Relaxed structures: BiOI on MoSeS

In the stack, the two sheets are strained by up to about 3% to share a cell.

The stack (Bi20I20Mo17O20S17Se17), relaxed in r2SCAN+rVV10:
111
Lattice="8.7437 0 0 -0.3001 17.9294 0 0 0 26.911" pbc="T T F"
Se 1.877 0.357 7.007
Se 7.516 1.408 7.013
Se 4.413 2.46 7.013
Se 1.31 3.514 7.012
Se 6.953 4.57 7.009
Se 3.85 5.623 7.005
Se 0.743 6.679 7.005
Se 6.382 7.737 7.006
Se 3.278 8.792 7.008
Se 0.174 9.846 7.01
Se 5.813 10.9 7.012
Se 2.711 11.952 7.014
Se 8.351 13.003 7.01
Se 5.248 14.057 7.008
Se 2.146 15.116 7.003
Se 7.787 16.174 7
Se 4.683 17.231 7.002
Mo 0.006 0.001 8.692
Mo 5.646 1.054 8.698
Mo 2.542 2.109 8.7
Mo 8.184 3.164 8.698
Mo 5.082 4.217 8.693
Mo 1.978 5.273 8.69
Mo 7.617 6.331 8.691
Mo 4.512 7.383 8.69
Mo 1.406 8.435 8.69
Mo 7.045 9.491 8.694
Mo 3.943 10.546 8.698
Mo 0.84 11.6 8.7
Mo 6.481 12.655 8.7
Mo 3.376 13.711 8.694
Mo 0.272 14.763 8.685
Mo 5.912 15.817 8.682
Mo 2.809 16.876 8.685
S 1.878 0.347 10.212
S 7.517 1.404 10.222
S 4.412 2.463 10.219
S 1.311 3.524 10.211
S 6.955 4.58 10.203
S 3.854 5.625 10.201
S 0.747 6.678 10.207
S 6.379 7.736 10.212
S 3.272 8.785 10.206
S 0.17 9.839 10.207
S 5.815 10.896 10.214
S 2.713 11.955 10.217
S 8.354 13.011 10.218
S 5.245 14.068 10.211
S 2.137 15.125 10.195
S 7.78 16.168 10.186
S 4.681 17.217 10.197
I 4.678 0.181 13.742
I 1.152 1.961 13.731
I 6.361 3.747 13.74
I 2.828 5.548 13.739
I 8.057 7.344 13.728
I 4.542 9.137 13.731
I 1.009 10.933 13.731
I 6.225 12.718 13.729
I 2.704 14.503 13.744
I 7.913 16.31 13.758
Bi 7.29 1.068 15.599
Bi 3.765 2.857 15.597
Bi 0.239 4.652 15.598
Bi 5.453 6.446 15.6
Bi 1.922 8.238 15.599
Bi 7.137 10.032 15.595
Bi 3.611 11.825 15.596
Bi 0.084 13.615 15.6
Bi 5.3 15.408 15.601
Bi 1.772 17.206 15.601
O 0.312 0.17 16.835
O 2.917 1.067 16.831
O 5.525 1.963 16.834
O 8.134 2.858 16.831
O 1.995 3.757 16.834
O 4.607 4.652 16.831
O 7.214 5.551 16.832
O 1.079 6.446 16.83
O 3.687 7.341 16.832
O 6.294 8.237 16.83
O 0.161 9.133 16.833
O 2.768 10.031 16.829
O 5.378 10.927 16.833
O 7.985 11.824 16.83
O 1.849 12.72 16.834
O 4.459 13.616 16.832
O 7.065 14.513 16.833
O 0.931 15.409 16.832
O 3.538 16.305 16.833
O 6.144 17.204 16.832
Bi 4.682 0.169 18.062
Bi 1.154 1.963 18.064
Bi 6.371 3.756 18.062
Bi 2.844 5.548 18.062
Bi 8.059 7.342 18.063
Bi 4.531 9.136 18.062
Bi 1.004 10.927 18.063
Bi 6.221 12.72 18.063
Bi 2.692 14.514 18.062
Bi 7.909 16.306 18.062
I 7.29 1.066 19.933
I 3.763 2.86 19.933
I 0.234 4.653 19.933
I 5.451 6.445 19.932
I 1.924 8.238 19.933
I 7.14 10.031 19.933
I 3.613 11.824 19.933
I 0.085 13.617 19.933
I 5.301 15.41 19.932
I 1.774 17.203 19.933
